Relaxed structures: Fm-3m Pt(111) on P6/mmm BaAg5(0001)

13 cells of Pt(111) on 3 of BaAg5(0001), with [13-4] along [1-100]; the film is strained by +0.6% and +0.6% in the plane and −0.6% along its normal. The learned potential PET-MAD placed the film on the substrate, for up to three pairs of terminations. DFT then relaxed up to 6 Å on each side of the interface, with the rest of the substrate held and the rest of the film rigid, and the same atoms of each slab alone.

The interface (45 Ag, 9 Ba and 78 Pt atoms), relaxed in r2SCAN+rVV10:
132
Lattice="0 10.0891 0 -8.7374 -5.0446 0 0 0 38.4" pbc="T T F"
Ag -7.286 -2.521 6.688
Ag -4.372 -2.519 6.689
Ag -2.917 0.004 6.69
Ag -7.285 2.525 6.689
Ag -4.374 2.524 6.688
Ag -1.46 2.525 6.689
Ag -5.829 5.048 6.69
Ag -0.004 5.048 6.69
Ag -1.461 7.569 6.688
Ba -8.736 -5.043 8.786
Ba -5.824 0.001 8.786
Ba -2.912 5.046 8.786
Ag -5.824 -3.359 8.935
Ag -8.733 -1.677 8.935
Ag -2.908 -1.677 8.935
Ag -2.912 1.686 8.935
Ag -5.821 3.367 8.935
Ag 0.001 6.73 8.935
Ag -7.281 -2.522 11.185
Ag -4.369 -2.522 11.185
Ag -2.912 0 11.185
Ag -7.281 2.522 11.185
Ag -4.369 2.522 11.185
Ag -1.456 2.522 11.185
Ag -5.825 5.045 11.185
Ag 0 5.045 11.185
Ag -1.456 7.567 11.185
Ag -5.839 -3.353 13.448
Ba -5.819 -0.005 13.412
Ba -8.735 5.043 13.399
Ba -2.916 5.057 13.442
Ag -2.89 8.399 13.441
Ag -2.927 1.709 13.474
Ag -5.802 3.356 13.469
Ag -0.014 3.371 13.474
Ag -0.001 6.705 13.462
Ag -7.268 -2.489 15.706
Ag -2.935 -0.03 15.682
Ag -7.303 2.552 15.709
Ag -5.814 5.091 15.719
Ag -1.46 7.546 15.721
Ag -4.348 7.569 15.717
Ag -4.389 2.528 15.79
Ag -1.48 2.524 15.774
Ag -0.024 5.047 15.786
Ba -0.04 0.088 17.687
Ba -5.908 0.096 17.756
Ba -2.892 4.914 17.849
Ag -5.75 -3.196 18.026
Ag -6.035 3.567 18.024
Ag -2.879 8.335 18.035
Ag -8.606 -1.758 18.082
Ag -2.995 1.366 18.059
Ag -0.023 6.885 18.072
Pt -4.189 -2.396 20.344
Pt -6.821 -1.645 20.319
Pt -2.094 -0.392 20.322
Pt -8.161 3.759 20.34
Pt -7.468 1.094 20.398
Pt -0.09 1.524 20.397
Pt -0.766 4.273 20.429
Pt -6.164 5.668 20.372
Pt -1.514 6.951 20.351
Pt -4.731 0.338 20.457
Pt -2.741 2.338 20.49
Pt -5.424 2.996 20.509
Pt -3.491 5.002 20.613
Pt -5.698 -2.798 22.662
Pt -8.363 -1.999 22.712
Pt -3.667 -0.854 22.701
Pt -6.369 -0.085 22.677
Pt -1.637 1.084 22.71
Pt -7.045 2.622 22.724
Pt -7.715 5.343 22.674
Pt -0.334 5.781 22.693
Pt -2.998 6.581 22.735
Pt -0.986 8.493 22.662
Pt -4.329 1.866 22.759
Pt -2.302 3.818 22.769
Pt -5.055 4.58 22.777
Pt -7.257 -3.201 24.935
Pt -5.252 -1.265 24.938
Pt -7.935 -0.47 24.939
Pt -0.532 -0.093 24.947
Pt -8.617 2.241 24.942
Pt -2.551 8.072 24.949
Pt -3.219 0.676 24.959
Pt -5.92 1.444 24.957
Pt -1.202 2.623 24.96
Pt -3.901 3.4 24.977
Pt -6.604 4.171 24.959
Pt -1.884 5.355 24.965
Pt -4.578 6.128 24.959
Pt -6.822 -1.664 27.173
Pt -2.117 -0.5 27.173
Pt -4.805 0.276 27.173
Pt -7.494 1.052 27.173
Pt -0.101 1.44 27.173
Pt -2.789 2.216 27.173
Pt -5.478 2.992 27.173
Pt -8.166 3.768 27.173
Pt -0.773 4.157 27.173
Pt -3.461 4.933 27.173
Pt -6.15 5.709 27.173
Pt -1.445 6.873 27.173
Pt -4.133 7.649 27.173
Pt -5.699 -2.827 29.407
Pt -8.388 -2.05 29.407
Pt -3.683 -0.886 29.407
Pt -6.372 -0.11 29.407
Pt -1.667 1.054 29.407
Pt -4.355 1.83 29.407
Pt -7.044 2.606 29.407
Pt -2.339 3.77 29.407
Pt -5.027 4.546 29.407
Pt -7.716 5.322 29.407
Pt -0.323 5.71 29.407
Pt -3.011 6.486 29.407
Pt -0.995 8.427 29.407
Pt -7.265 -3.211 31.681
Pt -5.249 -1.27 31.681
Pt -7.937 -0.494 31.681
Pt -0.544 -0.106 31.681
Pt -3.232 0.67 31.681
Pt -5.921 1.446 31.681
Pt -8.609 2.222 31.681
Pt -1.216 2.61 31.681
Pt -3.905 3.386 31.681
Pt -6.593 4.162 31.681
Pt -1.888 5.326 31.681
Pt -4.577 6.102 31.681
Pt -2.56 8.043 31.681

The strained slab of Fm-3m Pt(111) alone (78 Pt atoms), relaxed in r2SCAN+rVV10:
78
Lattice="0 10.0891 0 -8.7374 -5.0446 0 0 0 25.6" pbc="T T F"
Pt -6.81 -1.621 7.177
Pt -2.105 -0.457 7.177
Pt -4.794 0.319 7.177
Pt -7.482 1.095 7.177
Pt -0.089 1.483 7.177
Pt -2.777 2.26 7.177
Pt -5.466 3.036 7.177
Pt -8.154 3.812 7.177
Pt -0.761 4.2 7.177
Pt -3.45 4.976 7.177
Pt -6.138 5.752 7.177
Pt -1.433 6.916 7.177
Pt -4.122 7.692 7.177
Pt -5.691 -2.788 9.451
Pt -8.379 -2.011 9.451
Pt -3.674 -0.847 9.451
Pt -6.363 -0.071 9.451
Pt -1.658 1.093 9.451
Pt -4.346 1.869 9.451
Pt -7.035 2.645 9.451
Pt -2.33 3.809 9.451
Pt -5.018 4.585 9.451
Pt -7.707 5.361 9.451
Pt -0.314 5.749 9.451
Pt -3.002 6.526 9.451
Pt -0.986 8.466 9.451
Pt -7.26 -3.176 11.684
Pt -5.244 -1.236 11.684
Pt -7.932 -0.46 11.684
Pt -0.539 -0.072 11.684
Pt -3.227 0.705 11.684
Pt -5.916 1.481 11.684
Pt -8.604 2.257 11.684
Pt -1.211 2.645 11.684
Pt -3.9 3.421 11.684
Pt -6.588 4.197 11.684
Pt -1.883 5.361 11.684
Pt -4.572 6.137 11.684
Pt -2.555 8.077 11.684
Pt -6.81 -1.623 13.915
Pt -2.105 -0.459 13.915
Pt -4.794 0.317 13.915
Pt -7.482 1.093 13.915
Pt -0.089 1.482 13.915
Pt -2.777 2.257 13.915
Pt -5.466 3.034 13.915
Pt -8.154 3.81 13.915
Pt -0.761 4.198 13.915
Pt -3.45 4.974 13.915
Pt -6.138 5.75 13.915
Pt -1.433 6.914 13.915
Pt -4.122 7.69 13.915
Pt -5.688 -2.785 16.149
Pt -8.376 -2.009 16.149
Pt -3.671 -0.845 16.149
Pt -6.36 -0.069 16.149
Pt -1.655 1.095 16.149
Pt -4.344 1.871 16.149
Pt -7.032 2.647 16.149
Pt -2.327 3.811 16.149
Pt -5.016 4.588 16.149
Pt -7.704 5.364 16.149
Pt -0.311 5.752 16.149
Pt -2.999 6.528 16.149
Pt -0.983 8.468 16.149
Pt -7.253 -3.169 18.423
Pt -5.237 -1.229 18.423
Pt -7.926 -0.453 18.423
Pt -0.532 -0.065 18.423
Pt -3.221 0.711 18.423
Pt -5.909 1.487 18.423
Pt -8.598 2.263 18.423
Pt -1.204 2.651 18.423
Pt -3.893 3.427 18.423
Pt -6.581 4.204 18.423
Pt -1.877 5.368 18.423
Pt -4.565 6.144 18.423
Pt -2.549 8.084 18.423

The interface (45 Ag, 9 Ba and 78 Pt atoms), relaxed in r2SCAN+rVV10:
132
Lattice="0 10.0891 0 -8.7374 -5.0446 0 0 0 38.4" pbc="T T F"
Ba -8.735 -5.037 6.659
Ba -5.823 0.008 6.659
Ba -2.91 5.052 6.659
Ag -5.831 -3.357 6.849
Ag -8.732 -1.671 6.843
Ag -2.907 -1.671 6.843
Ag -2.918 1.688 6.849
Ag -5.819 3.373 6.843
Ag -0.006 6.732 6.849
Ag -7.276 -2.517 9.122
Ag -4.365 -2.518 9.117
Ag -8.727 0 9.124
Ag -2.902 0 9.124
Ag -7.277 2.526 9.117
Ag -4.364 2.528 9.122
Ag -1.452 2.526 9.117
Ag -5.814 5.045 9.124
Ag -1.451 7.572 9.122
Ag -5.825 -3.363 11.393
Ag -2.912 -1.681 11.393
Ba -5.825 0 11.393
Ba 0 0 11.393
Ag -2.912 1.682 11.393
Ag -5.825 3.363 11.393
Ag 0 3.363 11.393
Ba -2.912 5.045 11.393
Ag 0 6.726 11.393
Ag -7.27 -2.526 13.632
Ag -5.813 5.051 13.637
Ag -4.358 -2.515 13.666
Ag -8.728 -0.012 13.662
Ag -2.912 0.001 13.679
Ag -7.276 2.531 13.654
Ag -4.358 2.526 13.671
Ag -1.452 2.506 13.658
Ag -1.464 7.57 13.652
Ag -5.844 -3.373 15.877
Ag -8.698 -1.773 15.881
Ag -2.877 1.676 15.931
Ag -5.842 3.439 15.885
Ag -0.006 6.744 15.865
Ag -2.889 8.412 15.935
Ba -2.891 5.007 16.239
Ba -5.798 0.043 16.252
Ba -0.068 -0.028 16.668
Ag -8.534 -0.068 18.069
Ag -7.298 2.567 18.064
Ag -7.158 -2.461 18.169
Ag -3.087 0.041 18.194
Ag -1.396 2.525 18.181
Ag -4.332 2.708 18.174
Ag -5.857 5.124 18.166
Ag -1.523 7.226 18.164
Ag -4.332 7.526 18.155
Pt -6.496 -0.5 20.32
Pt -7.795 4.938 20.319
Pt -3.107 6.117 20.369
Pt -5.79 -3.224 20.455
Pt -8.531 -2.39 20.494
Pt -3.755 -1.265 20.515
Pt -1.713 0.701 20.47
Pt -4.453 1.368 20.514
Pt -2.485 3.428 20.49
Pt -5.115 4.104 20.527
Pt -7.124 2.179 20.63
Pt -0.477 5.391 20.577
Pt -1.038 8.125 20.591
Pt -7.353 -3.591 22.721
Pt -5.347 -1.674 22.725
Pt -4.673 5.715 22.732
Pt -8.02 -0.868 22.753
Pt -3.28 0.259 22.782
Pt -5.998 0.999 22.785
Pt -8.705 1.845 22.845
Pt -1.309 2.259 22.77
Pt -4.016 2.959 22.785
Pt -6.687 3.791 22.782
Pt -2.019 4.946 22.779
Pt -2.653 7.638 22.77
Pt -0.596 9.644 22.777
Pt -6.896 -2.061 24.989
Pt -2.189 -0.911 25.018
Pt -4.875 -0.148 25.001
Pt -7.567 0.645 25.016
Pt -0.175 1.059 25
Pt -2.867 1.808 25.005
Pt -5.565 2.583 25.022
Pt -8.244 3.385 25.02
Pt -0.853 3.763 25.016
Pt -3.561 4.523 24.999
Pt -6.237 5.32 24.995
Pt -1.538 6.463 25.02
Pt -4.217 7.234 24.995
Pt -5.784 -3.242 27.23
Pt -8.473 -2.466 27.23
Pt -3.768 -1.302 27.23
Pt -6.457 -0.526 27.23
Pt -1.752 0.638 27.23
Pt -4.44 1.414 27.23
Pt -7.129 2.19 27.23
Pt -2.424 3.355 27.23
Pt -5.112 4.13 27.23
Pt -7.801 4.907 27.23
Pt -0.407 5.295 27.23
Pt -3.096 6.071 27.23
Pt -1.08 8.011 27.23
Pt -7.351 -3.629 29.464
Pt -5.334 -1.688 29.464
Pt -8.023 -0.912 29.464
Pt -3.318 0.252 29.464
Pt -6.006 1.028 29.464
Pt -8.695 1.804 29.464
Pt -1.302 2.192 29.464
Pt -3.99 2.968 29.464
Pt -6.678 3.744 29.464
Pt -1.974 4.908 29.464
Pt -4.662 5.684 29.464
Pt -2.646 7.625 29.464
Pt -0.629 9.565 29.464
Pt -6.9 -2.072 31.737
Pt -2.195 -0.908 31.737
Pt -4.883 -0.132 31.737
Pt -7.572 0.644 31.737
Pt -0.179 1.032 31.737
Pt -2.867 1.808 31.737
Pt -5.556 2.584 31.737
Pt -8.244 3.36 31.737
Pt -0.851 3.748 31.737
Pt -3.539 4.524 31.737
Pt -6.228 5.3 31.737
Pt -1.523 6.465 31.737
Pt -4.211 7.241 31.737

The slab of P6/mmm BaAg5(0001) alone (45 Ag and 9 Ba atoms), relaxed in r2SCAN+rVV10:
54
Lattice="0 10.0891 0 -8.7374 -5.0446 0 0 0 25.6" pbc="T T F"
Ba -8.735 -5.037 7.05
Ba -5.823 0.008 7.05
Ba -2.91 5.052 7.05
Ag -5.831 -3.357 7.239
Ag -8.732 -1.671 7.234
Ag -2.907 -1.671 7.234
Ag -2.918 1.688 7.239
Ag -5.819 3.373 7.234
Ag -0.006 6.732 7.239
Ag -7.276 -2.517 9.512
Ag -4.365 -2.518 9.508
Ag -8.727 0 9.514
Ag -2.902 0 9.514
Ag -7.277 2.526 9.508
Ag -4.364 2.528 9.512
Ag -1.452 2.526 9.508
Ag -5.814 5.045 9.514
Ag -1.451 7.572 9.512
Ag -5.825 -3.363 11.784
Ag -2.912 -1.681 11.784
Ba -5.825 0 11.784
Ba 0 0 11.784
Ag -2.912 1.682 11.784
Ag -5.825 3.363 11.784
Ag 0 3.363 11.784
Ba -2.912 5.045 11.784
Ag 0 6.726 11.784
Ag -7.28 -2.523 14.067
Ag -8.736 -0.001 14.065
Ag -2.911 -0.001 14.065
Ag -7.28 2.521 14.065
Ag -4.367 2.521 14.067
Ag -1.456 2.521 14.065
Ag -5.824 5.043 14.065
Ag -4.368 7.566 14.065
Ag -1.455 7.566 14.067
Ag -8.734 -1.685 16.305
Ag -2.913 1.68 16.305
Ag -5.822 3.359 16.305
Ag -5.826 6.724 16.305
Ag -0.001 6.724 16.305
Ag -2.909 8.404 16.305
Ba -5.824 -0.003 16.534
Ba -8.736 5.042 16.534
Ba -2.911 5.042 16.534
Ag -7.279 -2.525 18.549
Ag -8.735 -0.003 18.55
Ag -2.91 -0.003 18.55
Ag -7.279 2.52 18.549
Ag -4.367 2.519 18.549
Ag -1.454 2.52 18.549
Ag -5.823 5.042 18.55
Ag -4.367 7.565 18.549
Ag -1.454 7.564 18.549
